Relaxed surfaces of Sc3N2Hg2 (R-3m)

Miller indices refer to the conventional cell with roughly a = 3.2 Å, c = 36.7 Å. A slab's termination, or an adsorbate's site, needn't be the most stable one. Unless it was free, the lattice is the bulk crystal's, which may come from another functional.

A (01-18) slab (10 Hg, 10 N and 15 Sc atoms), relaxed in r2SCAN:
35
Lattice="3.2407 0 0 0 14.3147 0 0 0 25.0645" pbc="T T F"
Hg 1.62 11.169 7.388
Sc 0 8.58 7.532
Hg 1.62 14.213 7.565
N 1.62 7.205 7.775
Sc 0 2.574 8.05
N 1.62 3.999 7.969
Sc 0 5.559 7.96
Hg 0 12.791 9.911
Sc 1.62 7.233 9.968
N 0 5.731 10.118
N 0 2.458 10.22
Sc 1.62 4.089 10.223
Hg 0 9.765 10.189
Sc 1.62 1.002 10.389
Sc 0 5.689 12.329
Hg 1.62 11.28 12.322
Sc 0 2.576 12.532
N 1.62 4.211 12.489
N 1.62 0.941 12.575
Hg 1.62 8.187 12.743
Sc 0 13.778 12.735
Sc 1.62 4.15 14.675
Sc 1.62 1.063 14.841
N 0 2.694 14.844
Hg 0 9.702 14.876
N 0 13.736 14.947
Sc 1.62 12.234 15.096
Hg 0 6.676 15.154
Sc 0 2.578 17.015
N 1.62 1.153 17.095
Sc 0 13.908 17.104
N 1.62 12.262 17.29
Hg 1.62 5.254 17.499
Sc 0 10.887 17.532
Hg 1.62 8.298 17.677

A (0001) slab (2 Hg, 2 N and 3 Sc atoms), relaxed in r2SCAN:
7
Lattice="3.2407 0 0 -1.6204 2.8065 0 0 0 24.5778" pbc="T T F"
Hg 0 0 7.447
Sc 1.62 0.936 9.831
N 0 1.871 10.948
Sc 0 0 12.289
N 1.62 0.936 13.629
Sc 0 1.871 14.747
Hg 0 0 17.131

A (01-15) slab (8 Hg, 8 N and 12 Sc atoms), relaxed in r2SCAN with the first 10 atoms held:
28
Lattice="3.2407 0 0 1.6204 13.0683 0 0 0 24.539" pbc="T T F"
N 3.241 12.639 10.563
Sc 1.62 11.059 10.959
N 3.241 9.479 11.355
Hg 3.241 5.536 11.848
Sc 1.62 8.072 11.818
Hg 3.241 2.509 12.691
Sc 3.241 13.042 12.721
N 1.62 11.635 13.184
Sc 3.241 10.055 13.58
N 1.62 8.475 13.976
Hg 3.241 4.395 7.352
Sc 1.62 1.886 7.543
N 3.241 0.588 7.996
Sc 3.241 12.057 8.483
N 1.62 10.531 8.797
Hg 1.62 6.567 9.063
Sc 3.241 9.147 9.174
Sc 3.241 1.015 10.142
Hg 1.62 3.56 10.068
Sc 3.241 7.03 14.397
Hg 1.62 4.486 14.471
Sc 1.62 11.967 15.365
Hg 1.62 1.478 15.476
N 3.241 10.583 15.742
Sc 1.62 9.057 16.056
N 3.241 7.457 16.543
Sc 1.62 6.159 16.996
Hg 3.241 3.65 17.187

A (0 1 -1 11) slab (10 Hg, 10 N and 15 Sc atoms), relaxed in r2SCAN:
35
Lattice="3.2407 0 0 1.6204 15.9624 0 0 0 25.4301" pbc="T T F"
Hg 1.62 8.481 7.477
Sc 3.241 10.97 8.314
N 1.62 12.367 8.451
Sc 1.62 0.983 8.739
Sc 3.241 13.907 8.704
Hg 3.241 3.546 8.841
N 1.62 15.548 8.782
Hg 3.241 6.506 9.382
Sc 1.62 9.004 10.36
N 3.241 10.473 10.427
Sc 1.62 12.087 10.699
N 3.241 13.724 10.859
Sc 1.62 15.229 10.951
Hg 1.62 1.718 11.538
Hg 1.62 4.724 11.562
Sc 3.241 7.105 12.395
N 1.62 8.589 12.489
Sc 3.241 10.213 12.715
N 1.62 11.836 12.942
Sc 3.241 13.321 13.035
Hg 3.241 2.745 13.892
Hg 1.62 15.702 13.868
Sc 1.62 5.197 14.479
N 3.241 6.702 14.571
Sc 1.62 8.339 14.731
N 3.241 9.952 15.003
Sc 1.62 11.422 15.07
Hg 3.241 13.92 16.048
Hg 1.62 0.917 16.589
N 1.62 4.877 16.648
Sc 3.241 3.48 16.691
Sc 3.241 6.519 16.727
N 1.62 8.059 16.979
Sc 3.241 9.456 17.116
Hg 1.62 11.945 17.954

A (02-27) slab (16 Hg, 16 N and 24 Sc atoms), relaxed in r2SCAN with the first 24 atoms held:
56
Lattice="3.2407 0 0 1.6204 25.2682 0 0 0 27.0078" pbc="T T F"
Sc 1.62 22.359 11.325
Hg 3.241 4.687 11.426
Sc 3.241 12.243 11.516
N 3.241 20.828 11.883
N 1.62 10.891 12.122
Sc 1.62 19.477 12.489
Hg 3.241 1.764 12.579
Sc 3.241 9.361 12.68
Hg 3.241 16.958 12.781
Sc 3.241 24.513 12.871
N 1.62 7.831 13.238
N 1.62 23.162 13.477
Sc 3.241 6.479 13.844
Hg 3.241 14.035 13.934
Sc 3.241 21.631 14.035
Hg 1.62 3.96 14.136
Sc 1.62 11.516 14.227
N 1.62 20.101 14.593
N 3.241 10.164 14.833
Sc 3.241 18.75 15.199
Hg 1.62 1.037 15.289
Sc 1.62 8.634 15.391
Hg 1.62 16.231 15.492
Sc 1.62 23.786 15.582
Sc 1.62 0.537 7.579
N 1.62 24.605 8.076
Hg 3.241 15.329 8.443
Sc 3.241 23.067 8.766
Sc 1.62 12.845 8.852
N 1.62 21.593 9.235
N 3.241 11.599 9.438
Hg 1.62 2.549 9.817
Sc 3.241 20.257 9.753
Hg 1.62 17.679 9.911
Sc 1.62 10.063 10.105
Sc 3.241 0.015 10.207
N 3.241 8.586 10.588
N 3.241 23.888 10.764
Sc 1.62 7.251 11.121
Hg 1.62 14.779 11.217
N 3.241 7.112 15.953
N 3.241 22.404 16.09
Sc 1.62 5.726 16.52
Sc 1.62 20.96 16.605
Hg 3.241 3.244 16.823
Hg 1.62 13.317 16.805
Sc 3.241 10.734 16.963
N 3.241 19.404 17.271
N 1.62 9.397 17.484
Sc 1.62 18.167 17.867
Sc 3.241 7.918 17.958
Hg 3.241 0.423 18.236
Hg 3.241 15.676 18.26
N 1.62 6.377 18.621
Sc 3.241 5.151 19.182
Hg 1.62 2.708 19.833

A (1 0 -1 37) slab (22 Hg, 22 N and 33 Sc atoms), relaxed in r2SCAN with the first 45 atoms held:
77
Lattice="3.2407 0 0 -1.6204 36.7019 0 0 0 30.1563" pbc="T T F"
N 1.62 10.318 11.981
Sc 1.62 22.174 12.116
Sc 0 15.172 12.279
Hg 1.62 30.016 12.381
N 1.62 20.027 12.576
N 0 12.964 12.914
Sc 0 24.82 13.049
Hg 0 2.976 13.11
Sc 1.62 17.819 13.212
Hg 0 32.662 13.314
Sc 0 10.818 13.375
N 0 22.674 13.509
N 1.62 15.611 13.848
Hg 1.62 5.623 14.043
Sc 1.62 27.467 13.982
Sc 0 20.466 14.145
Hg 1.62 35.309 14.247
Sc 1.62 13.465 14.308
N 1.62 25.321 14.443
N 0 18.258 14.781
Sc 0 30.114 14.915
Hg 0 8.27 14.976
Sc 1.62 23.113 15.078
Hg 1.62 1.254 15.18
Sc 0 16.112 15.241
N 0 27.968 15.376
N 1.62 20.905 15.714
Sc 1.62 32.761 15.848
Hg 1.62 10.917 15.909
Sc 0 25.76 16.011
Hg 0 3.901 16.113
Sc 1.62 18.759 16.175
N 1.62 30.615 16.309
N 0 23.552 16.647
Hg 0 13.564 16.842
Sc 0 35.408 16.781
Sc 1.62 28.407 16.944
Hg 1.62 6.548 17.046
Sc 0 21.406 17.108
N 0 33.262 17.242
N 1.62 26.199 17.58
Hg 1.62 16.21 17.776
Sc 0 31.054 17.877
Sc 1.62 24.052 18.041
N 1.62 35.908 18.175
Sc 0 8.957 7.785
Hg 0 16.799 7.803
Sc 1.62 11.569 8.379
Hg 1.62 19.466 8.654
N 1.62 9.392 8.978
Sc 0 14.218 9.328
Hg 0 22.073 9.56
N 0 12.064 9.799
Sc 1.62 16.866 10.27
Sc 0 9.989 10.541
Hg 1.62 24.718 10.486
N 1.62 14.716 10.696
Sc 0 19.515 11.208
Sc 1.62 12.54 11.364
Hg 0 27.367 11.419
N 0 17.38 11.627
N 0 28.846 18.529
Hg 0 18.859 18.738
Sc 1.62 33.686 18.793
Sc 0 26.711 18.948
N 1.62 31.51 19.46
Sc 0 36.237 19.616
Hg 1.62 21.508 19.67
Sc 1.62 29.36 19.886
N 0 34.162 20.357
Hg 0 24.153 20.596
Sc 0 32.008 20.828
N 0 0.132 21.179
Hg 1.62 26.76 21.502
Sc 1.62 34.657 21.777
Sc 1.62 0.568 22.371
Hg 0 29.427 22.354

A (01-12) slab (8 Hg, 8 N and 12 Sc atoms), relaxed in r2SCAN with the first 10 atoms held:
28
Lattice="3.2407 0 0 0 12.3451 0 0 0 26.7364" pbc="T T F"
Sc 1.62 11.069 11.697
Hg 1.62 3.507 12.431
N 0 9.609 12.42
Sc 0 1.035 12.998
Sc 1.62 8.332 13.171
Hg 0 5.861 13.738
N 1.62 12.104 13.749
Sc 0 10.644 14.472
Hg 0 3.082 15.205
N 1.62 9.184 15.194
Sc 0 1.728 7.587
N 1.62 0.594 8.218
Sc 0 11.49 9.077
Hg 0 3.971 9.576
N 1.62 10.082 9.704
Sc 1.62 1.508 10.262
Sc 0 8.811 10.368
Hg 1.62 6.298 10.734
N 0 0.184 10.969
Sc 1.62 0.56 15.867
Sc 0 7.865 15.913
Hg 1.62 5.436 16.502
N 0 11.6 16.461
Sc 1.62 10.199 17.107
N 0 8.74 17.93
Hg 1.62 2.763 18.193
Sc 1.62 7.585 18.626
Hg 0 5.224 19.529

A (1 0 -1 13) slab (12 Hg, 12 N and 18 Sc atoms), relaxed in r2SCAN:
42
Lattice="3.2407 0 0 -1.6204 17.2281 0 0 0 31.671" pbc="T T F"
Hg 0 3.514 7.498
Sc 0 0.536 7.98
N 1.62 0.361 9.253
Hg 1.62 5.527 9.467
Sc 1.62 2.561 9.76
Sc 0 0.204 10.911
N 0 2.337 11.252
Hg 0 7.466 11.448
Sc 0 4.468 11.777
N 0 17.088 12.406
Sc 1.62 2.055 12.842
N 1.62 4.299 13.242
Hg 1.62 9.381 13.406
Sc 1.62 6.405 13.787
Sc 1.62 16.75 13.77
Hg 1.62 13.67 14.161
N 0 1.682 14.443
Sc 0 3.984 14.837
N 0 6.26 15.242
Hg 0 11.325 15.406
Sc 1.62 1.529 15.846
Sc 0 8.377 15.825
Hg 0 15.809 16.265
N 1.62 3.646 16.429
Sc 1.62 5.922 16.834
N 1.62 8.224 17.228
Hg 1.62 13.464 17.51
Sc 0 3.501 17.884
Sc 1.62 10.384 17.901
Hg 0 0.525 18.265
N 0 5.607 18.429
Sc 0 7.851 18.829
N 0 10.046 19.265
Sc 1.62 5.438 19.894
Hg 1.62 2.44 20.223
N 1.62 7.569 20.419
Sc 1.62 9.702 20.76
Sc 0 7.345 21.911
Hg 0 4.379 22.204
N 0 9.545 22.418
Sc 1.62 9.37 23.691
Hg 1.62 6.392 24.173

A (02-27) slab (16 Hg, 16 N and 24 Sc atoms), relaxed in r2SCAN:
56
Lattice="3.2407 0 0 -1.6204 24.8491 0 0 0 29.1568" pbc="T T F"
Sc 1.62 16.268 8.438
Hg 1.62 8.647 8.776
N 0 15.146 9.082
Sc 1.62 3.758 9.915
Sc 1.62 13.72 9.914
Hg 1.62 18.444 10.281
Hg 0 21.039 10.267
N 0 12.295 10.479
N 0 2.619 10.551
Sc 1.62 10.987 11.018
Sc 0 16.034 11.157
Sc 1.62 1.151 11.357
Hg 0 8.403 11.529
Hg 1.62 5.889 11.804
N 1.62 14.685 11.86
N 1.62 24.583 11.917
Sc 0 23.241 12.413
Sc 0 13.209 12.526
Sc 0 3.463 12.634
Hg 1.62 20.635 13.015
N 1.62 11.665 13.115
N 1.62 2.095 13.304
Hg 0 18.029 13.303
Sc 0 10.363 13.774
Sc 1.62 15.47 13.939
Sc 0 0.592 13.965
Hg 1.62 7.856 14.331
N 0 14.162 14.6
N 0 23.904 14.557
Hg 0 5.361 14.826
Sc 1.62 12.625 15.192
Sc 1.62 22.596 15.217
Sc 1.62 2.854 15.383
N 0 11.122 15.853
Hg 0 20.038 15.854
N 0 1.552 16.042
Hg 1.62 17.431 16.142
Sc 1.62 9.754 16.523
Sc 1.62 0.008 16.631
Sc 0 14.826 16.744
N 1.62 13.484 17.24
N 1.62 23.381 17.297
Hg 0 7.328 17.353
Hg 1.62 4.814 17.628
Sc 0 12.066 17.8
Sc 0 22.033 18
Sc 0 2.23 18.139
N 1.62 10.598 18.605
N 1.62 0.922 18.677
Hg 0 17.028 18.89
Hg 1.62 19.623 18.875
Sc 0 9.459 19.242
Sc 1.62 24.346 19.243
N 0 22.92 20.074
Hg 0 4.57 20.381
Sc 1.62 21.798 20.718

A (02-21) slab (24 Hg, 24 N and 36 Sc atoms), relaxed in r2SCAN:
84
Lattice="3.2407 0 0 -1.6204 24.8491 0 0 0 34.6695" pbc="T T F"
Sc 1.62 3.109 8.251
Sc 1.62 15.531 8.876
N 0 2.108 9.059
N 0 14.577 9.745
Hg 1.62 5.64 9.768
Hg 0 20.605 10.089
Sc 1.62 0.851 10.153
Hg 1.62 18.058 10.213
Hg 1.62 8.438 10.52
Sc 0 3.362 10.939
Sc 1.62 13.36 10.857
N 1.62 24.424 10.997
Sc 0 15.884 11.587
N 0 12.099 11.718
Sc 0 23.223 11.762
N 1.62 2.161 11.872
Sc 1.62 10.903 12.466
N 1.62 14.71 12.555
Hg 0 5.699 12.75
Sc 0 0.842 12.826
Hg 1.62 20.823 12.81
Hg 0 18.266 13.315
Hg 0 8.467 13.465
Sc 0 13.392 13.529
Sc 1.62 3.33 13.721
N 0 24.324 13.728
N 1.62 12.017 14.431
Sc 1.62 15.909 14.409
Sc 1.62 23.203 14.639
N 0 2.183 14.661
Sc 0 10.9 15.341
N 0 14.752 15.351
Hg 1.62 5.742 15.544
Sc 1.62 0.845 15.599
Hg 0 20.812 15.598
Hg 1.62 18.282 16.227
Hg 1.62 8.495 16.328
Sc 1.62 13.409 16.292
Sc 0 3.342 16.511
N 1.62 24.356 16.522
N 0 12.064 17.219
Sc 0 15.914 17.213
N 1.62 2.21 17.45
Sc 0 23.209 17.457
N 1.62 14.767 18.147
Sc 1.62 10.932 18.158
Hg 0 5.779 18.341
Sc 0 0.865 18.378
Hg 1.62 20.841 18.442
Hg 0 8.532 19.126
Sc 0 13.429 19.07
Hg 0 18.311 19.072
Sc 1.62 3.373 19.328
N 0 24.371 19.319
N 1.62 12.09 20.008
Sc 1.62 15.92 20.03
N 0 2.257 20.238
Sc 1.62 23.214 20.261
Sc 0 10.944 20.949
N 0 14.799 20.941
Sc 1.62 0.881 21.14
Hg 1.62 5.807 21.205
Hg 0 20.857 21.355
Sc 1.62 13.432 21.844
Hg 1.62 8.575 21.92
Hg 1.62 18.3 21.86
N 1.62 24.413 22.114
Sc 0 3.371 22.203
N 0 12.112 22.798
Sc 0 15.899 22.908
N 1.62 2.175 22.951
Sc 0 23.239 23.083
Sc 1.62 10.911 23.73
N 1.62 14.698 23.673
Sc 0 0.914 23.812
Hg 0 5.836 24.149
Sc 0 13.423 24.516
Hg 1.62 21.065 24.456
Hg 0 18.518 24.581
Hg 0 8.634 24.901
N 0 24.545 24.925
N 1.62 12.165 25.61
Sc 1.62 23.592 25.794
Sc 0 11.164 26.419

A (02-21) slab (16 Hg, 16 N and 24 Sc atoms), relaxed in r2SCAN with the first 26 atoms held:
56
Lattice="3.2407 0 0 -1.6204 24.4228 0 0 0 28.2649" pbc="T T F"
Sc 1.62 14.494 11.657
Hg 1.62 19.372 11.844
Sc 1.62 24.208 12.029
Hg 0 4.62 12.214
Sc 0 9.499 12.401
N 0 13.311 12.548
N 0 22.839 12.913
Sc 1.62 2.229 13.059
Hg 1.62 7.107 13.246
Sc 1.62 11.943 13.431
Hg 1.62 16.778 13.617
Sc 1.62 21.656 13.804
N 0 1.046 13.95
N 0 10.574 14.315
Sc 0 14.387 14.461
Hg 0 19.265 14.648
Sc 0 24.1 14.834
Hg 1.62 4.513 15.019
Sc 1.62 9.391 15.206
N 1.62 13.204 15.352
N 1.62 22.732 15.717
Sc 0 2.122 15.863
Hg 0 7 16.05
Sc 0 11.835 16.236
Hg 0 16.671 16.421
Sc 0 21.549 16.608
Sc 1.62 2.191 7.552
N 0 1.169 8.342
Sc 0 14.407 8.994
Hg 1.62 4.667 9.158
Sc 0 24.292 9.382
N 1.62 13.359 9.752
N 1.62 22.964 10.18
Sc 0 2.365 10.262
Hg 0 7.118 10.284
Hg 0 16.895 10.744
Sc 0 12.006 10.788
Sc 0 21.791 10.986
N 1.62 1.137 11.137
N 1.62 10.735 11.608
N 1.62 0.879 16.661
N 1.62 10.469 17.127
Sc 1.62 14.256 17.353
Hg 1.62 19.19 17.434
Sc 1.62 24.023 17.483
Hg 0 4.492 17.977
Sc 0 9.238 18.001
N 0 13.035 18.089
N 0 22.656 18.493
Sc 1.62 11.725 18.892
Hg 1.62 6.93 19.102
Sc 1.62 21.601 19.324
Hg 1.62 16.73 19.414
N 0 10.417 19.926
Hg 0 19.331 20.454
Sc 1.62 9.394 20.711

A (10-11) slab (8 Hg, 8 N and 12 Sc atoms), relaxed in r2SCAN with the first 14 atoms held:
28
Lattice="3.2407 0 0 -1.6204 12.2383 0 0 0 27.4055" pbc="T T F"
N 0 1.473 11.269
Sc 1.62 9.907 11.561
Hg 1.62 5.039 11.934
Sc 1.62 0.215 12.304
Hg 0 7.628 12.673
Sc 0 2.761 13.047
N 1.62 11.195 13.338
N 1.62 1.687 14.067
Sc 0 10.121 14.359
Hg 0 5.254 14.732
Sc 0 0.429 15.102
Hg 1.62 7.843 15.472
Sc 1.62 2.975 15.845
N 0 11.409 16.137
Sc 0 2.08 7.583
N 1.62 1.165 8.487
Hg 0 4.732 8.878
Hg 1.62 7.288 9.728
Sc 1.62 12.218 9.679
Sc 1.62 2.577 10.25
N 0 11.039 10.638
N 0 1.843 16.767
Sc 1.62 10.305 17.155
Sc 1.62 0.664 17.726
Hg 1.62 5.594 17.678
Hg 0 8.15 18.528
N 1.62 11.717 18.918
Sc 0 10.802 19.823

A (1 0 -1 10) slab (10 Hg, 10 N and 15 Sc atoms), relaxed in r2SCAN:
35
Lattice="3.2407 0 0 0 15.3759 0 0 0 29.7988" pbc="T T F"
Sc 0 6.26 7.582
Hg 0 9.264 7.588
N 1.62 5.885 8.814
Sc 1.62 7.969 9.67
Hg 1.62 10.943 9.834
Sc 0 5.459 10.424
N 0 7.509 11.105
N 1.62 4.871 11.841
Sc 0 9.537 11.96
Hg 0 12.521 12.078
Sc 1.62 6.975 12.627
Sc 0 4.314 13.13
Hg 0 1.158 13.176
N 1.62 9.14 13.383
N 0 6.34 14.14
Sc 1.62 11.136 14.295
Hg 1.62 14.122 14.351
Sc 0 8.546 14.899
Hg 1.62 2.969 15.448
Sc 1.62 5.956 15.503
N 0 10.751 15.659
N 1.62 7.952 16.416
Hg 0 0.557 16.623
Sc 0 12.777 16.669
Sc 1.62 10.117 17.171
Hg 0 4.57 17.721
Sc 0 7.554 17.839
N 1.62 12.22 17.958
N 0 9.582 18.694
Sc 0 11.632 19.375
Hg 1.62 6.148 19.965
Sc 1.62 9.122 20.129
N 1.62 11.206 20.985
Hg 0 7.827 22.211
Sc 0 10.831 22.217

A (1 0 -1 10) slab (16 Hg, 16 N and 24 Sc atoms), relaxed in r2SCAN:
56
Lattice="3.2407 0 0 0 15.3759 0 0 0 36.4807" pbc="T T F"
Hg 0 9.019 7.545
Sc 0 6.009 7.652
N 1.62 5.682 8.891
Sc 1.62 7.796 9.672
Hg 1.62 10.768 9.73
Sc 0 5.315 10.526
N 0 7.391 11.125
Sc 0 9.443 11.905
Hg 0 12.427 11.918
N 1.62 4.805 11.957
Sc 1.62 6.918 12.672
Hg 0 1.157 13.184
Sc 0 4.295 13.283
N 1.62 9.091 13.345
Hg 1.62 14.089 14.1
N 0 6.346 14.213
Sc 1.62 11.111 14.158
Sc 0 8.571 14.888
Hg 1.62 2.948 15.495
Sc 1.62 5.991 15.605
N 0 10.772 15.579
N 1.62 8.053 16.431
Sc 0 12.817 16.392
Hg 0 0.467 16.482
Sc 1.62 10.263 17.119
Hg 0 4.657 17.792
N 1.62 12.465 17.808
Sc 0 7.707 17.851
Sc 1.62 14.507 18.63
Hg 1.62 2.181 18.689
N 0 9.749 18.673
Sc 0 11.951 19.361
Hg 1.62 6.371 19.999
N 0 14.161 20.05
Sc 1.62 9.397 20.089
Sc 0 0.847 20.876
N 1.62 11.442 20.902
Hg 0 3.89 20.986
Sc 1.62 13.643 21.593
N 1.62 0.492 22.268
Sc 0 11.103 22.322
Hg 0 8.125 22.381
N 0 13.123 23.136
Sc 1.62 2.543 23.197
Hg 1.62 5.681 23.297
Sc 0 15.296 23.808
N 0 2.033 24.524
Hg 1.62 9.787 24.562
Sc 1.62 12.771 24.576
N 1.62 14.822 25.356
Sc 1.62 1.523 25.955
Hg 0 11.446 26.75
Sc 0 14.417 26.809
N 0 1.156 27.59
Sc 1.62 0.829 28.828
Hg 1.62 13.195 28.936

A (2 0 -2 17) slab (28 Hg, 28 N and 42 Sc atoms), relaxed in r2SCAN:
98
Lattice="3.2407 0 0 -1.6204 29.1295 0 0 0 36.0287" pbc="T T F"
Sc 0 23.22 8.028
Hg 0 26.212 8.248
Sc 1.62 8.715 8.281
Hg 1.62 11.708 8.482
N 1.62 22.755 9.226
N 0 8.259 9.482
Sc 1.62 24.77 10.237
Sc 0 10.282 10.48
Hg 1.62 27.726 10.634
Hg 0 13.221 10.829
Sc 0 22.206 10.803
Sc 1.62 7.722 11.063
N 0 24.199 11.634
N 1.62 9.725 11.881
N 1.62 21.515 12.167
N 0 7.046 12.43
Sc 0 26.166 12.638
Sc 1.62 11.694 12.875
Hg 1.62 0.076 12.962
Hg 0 17.53 13.079
Sc 1.62 23.552 13.113
Hg 1.62 3.139 13.209
Hg 1.62 14.712 13.17
Sc 0 9.081 13.366
Sc 0 20.865 13.424
Sc 1.62 6.389 13.685
N 1.62 25.646 14.025
N 0 11.194 14.263
N 0 22.79 14.577
N 1.62 8.336 14.833
Sc 1.62 27.582 15.045
Sc 0 13.143 15.279
Hg 0 1.459 15.486
Hg 1.62 19.217 15.45
Sc 0 24.951 15.49
Hg 0 4.762 15.731
Sc 1.62 10.501 15.73
Hg 0 16.199 15.798
Sc 1.62 22.284 15.918
Sc 0 7.826 16.174
N 0 27.073 16.426
N 1.62 12.644 16.653
N 1.62 24.251 16.962
N 0 9.812 17.203
Sc 0 29.01 17.463
Sc 1.62 14.572 17.702
Hg 1.62 2.97 17.785
Hg 0 20.644 17.949
Sc 1.62 26.386 17.893
Sc 0 11.946 18.135
Hg 1.62 17.687 18.08
Hg 1.62 6.232 18.244
Sc 0 23.759 18.327
Sc 1.62 9.321 18.566
N 1.62 28.519 18.825
N 0 14.081 19.066
N 0 25.687 19.376
N 1.62 11.258 19.603
Sc 0 1.376 19.854
Sc 0 16.047 20.111
Hg 1.62 22.132 20.23
Hg 0 4.44 20.297
Sc 0 27.831 20.299
Hg 0 7.743 20.543
Sc 1.62 13.38 20.539
Hg 0 19.114 20.579
Sc 1.62 25.188 20.75
Sc 0 10.749 20.983
N 1.62 0.866 21.196
N 1.62 15.541 21.451
N 1.62 27.137 21.766
N 0 12.686 22.004
Sc 1.62 2.813 22.343
Sc 1.62 17.466 22.605
Sc 0 0.12 22.663
Hg 1.62 6.063 22.82
Sc 0 14.78 22.916
Hg 1.62 20.801 22.949
Hg 0 23.619 22.858
Hg 1.62 9.126 23.067
Sc 0 26.637 23.154
Sc 1.62 12.165 23.391
N 0 2.156 23.599
N 0 16.816 23.862
N 0 28.606 24.148
N 1.62 14.132 24.395
Sc 1.62 1.48 24.966
Sc 1.62 16.125 25.226
Hg 1.62 25.11 25.2
Hg 0 10.606 25.395
Sc 1.62 28.05 25.549
Sc 0 13.561 25.791
N 0 0.943 26.547
N 0 15.576 26.802
Hg 0 26.624 27.546
Sc 1.62 0.486 27.747
Hg 1.62 12.12 27.781
Sc 1.62 15.112 28.001

A (01-11) slab (24 Hg, 24 N and 36 Sc atoms), relaxed in r2SCAN:
84
Lattice="3.2407 0 0 -1.6204 37.5632 0 0 0 29.6882" pbc="T T F"
Sc 1.621 2.872 9.008
Sc 1.63 15.506 9.025
Sc -0.009 27.784 8.972
N 0 1.858 9.805
N 0.009 14.494 9.831
N 1.612 26.772 9.767
Hg -0.001 20.476 10.374
Hg 1.621 5.291 10.546
Hg 1.631 8.129 10.51
Hg 1.631 17.92 10.536
Hg -0.008 30.202 10.513
Hg 0.004 33.039 10.473
Sc 1.621 0.548 10.825
Sc -0.008 25.459 10.79
Sc 1.63 13.204 10.857
N 0.009 11.882 11.629
N 1.612 24.151 11.554
N 1.62 36.792 11.589
Sc 0.001 3.006 11.732
Sc 1.612 27.917 11.698
Sc 0.01 15.67 11.758
Sc -0.008 22.903 12.243
Sc 1.629 10.652 12.319
Sc 0 35.56 12.284
N 1.621 1.779 12.613
N 1.629 14.436 12.641
N -0.009 26.69 12.581
Hg 1.615 20.445 13.167
Hg 0.01 8.137 13.3
Hg 1.622 33.047 13.263
Sc 0 0.4 13.483
Sc 0.009 13.062 13.517
Sc 1.612 25.308 13.45
Hg 1.611 30.218 13.521
Hg 0 5.308 13.558
Hg 0.006 17.922 13.632
N 1.629 11.624 14.33
N -0.009 23.879 14.263
N 0 36.531 14.297
Sc 1.621 2.838 14.547
Sc -0.009 27.746 14.513
Sc 1.629 15.504 14.586
Sc 1.612 22.688 15.102
Sc 1.62 35.354 15.141
Sc 0.009 10.446 15.175
N 0 1.661 15.391
N 0.009 14.314 15.425
N 1.612 26.568 15.358
Hg -0.006 20.271 16.056
Hg 0 32.884 16.131
Sc 1.62 0.229 16.205
Hg 1.63 7.974 16.167
Sc 1.629 12.884 16.238
Sc -0.009 25.13 16.171
Hg 1.619 5.146 16.426
Hg -0.01 30.055 16.388
Hg 1.626 17.747 16.521
N 1.611 23.756 17.047
N 0.009 11.502 17.107
N 1.62 36.413 17.075
Sc 0 2.632 17.405
Sc 0.008 15.289 17.445
Sc 1.611 27.541 17.37
Sc -0.01 22.522 17.93
Sc 1.628 10.276 17.991
Sc -0.001 35.186 17.956
N 1.62 1.4 18.099
N 1.629 14.041 18.134
N -0.009 26.31 18.059
Sc 1.611 24.989 18.831
Sc 0 0.081 18.863
Sc 0.008 12.733 18.898
Hg 1.62 32.902 19.142
Hg -0.004 5.153 19.215
Hg 0.008 7.99 19.175
Hg 1.61 20.273 19.152
Hg 1.61 30.063 19.179
Hg 0.001 17.716 19.314
N 1.629 11.42 19.921
N -0.009 23.698 19.857
N 0 36.335 19.883
Sc 0.009 10.408 20.716
Sc 1.611 22.686 20.663
Sc 1.62 35.32 20.681

A (2 0 -2 11) slab (24 Hg, 24 N and 36 Sc atoms), relaxed in r2SCAN:
84
Lattice="3.2407 0 0 -1.6204 26.4858 0 0 0 34.4998" pbc="T T F"
Sc 0 12.589 8.238
Sc 0 25.777 8.273
Hg 0 15.442 9.091
Hg 1.62 2.152 9.156
N 1.62 11.876 9.31
N 1.62 25.06 9.341
Sc 0 10.993 10.72
Sc 1.62 13.612 10.747
Sc 0 0.308 10.782
Sc 0 24.171 10.751
Hg 0 3.162 11.738
Hg 1.62 16.432 11.704
Hg 0 6.094 11.813
N 1.62 10.007 11.896
N 1.62 23.184 11.924
N 0 12.752 11.986
Hg 0 19.156 12.012
N 0 25.928 12.014
Sc 0 9.066 12.947
Sc 0 22.249 12.99
Sc 1.62 11.764 13.275
Sc 1.62 24.95 13.302
Sc 1.62 1.135 13.432
Sc 0 14.433 13.408
Hg 1.62 3.996 14.511
N 0 10.692 14.532
Hg 1.62 6.958 14.609
N 1.62 13.609 14.633
Hg 0 17.284 14.563
N 0 23.876 14.557
N 0 0.3 14.662
Hg 1.62 20.193 14.666
Sc 1.62 9.883 15.715
Sc 1.62 23.071 15.742
Sc 0 12.575 15.911
Sc 0 25.767 15.932
Sc 0 1.947 16.099
Sc 1.62 15.244 16.081
Hg 1.62 18.183 17.134
Hg 0 4.882 17.155
N 1.62 11.558 17.177
N 1.62 24.743 17.201
N 1.62 1.14 17.323
Hg 0 7.815 17.345
N 0 14.44 17.298
Hg 0 21.001 17.366
Sc 0 10.75 18.4
Sc 0 23.939 18.419
Sc 0 0.123 18.589
Sc 1.62 13.417 18.567
Sc 1.62 2.815 18.785
Sc 0 16.112 18.757
N 0 12.398 19.838
Hg 0 18.99 19.834
Hg 1.62 5.74 19.891
N 1.62 15.307 19.943
Hg 1.62 21.899 19.937
N 0 25.575 19.866
N 0 2.006 19.968
Hg 1.62 8.701 19.989
Sc 1.62 11.563 21.068
Sc 1.62 24.75 21.092
Sc 1.62 0.934 21.225
Sc 0 14.234 21.198
Sc 1.62 16.934 21.51
Sc 0 3.632 21.553
N 1.62 13.255 22.486
Hg 1.62 20.027 22.487
N 1.62 26.431 22.514
N 1.62 2.69 22.604
N 0 16 22.576
Hg 0 6.603 22.686
Hg 0 9.536 22.761
Hg 0 22.752 22.796
Sc 0 12.39 23.718
Sc 1.62 15.013 23.749
Sc 0 1.705 23.78
Sc 0 25.572 23.753
N 1.62 0.822 25.19
N 0 14.123 25.158
Hg 1.62 10.546 25.344
Hg 1.62 23.741 25.409
Sc 1.62 13.406 26.227
Sc 0 0.108 26.261
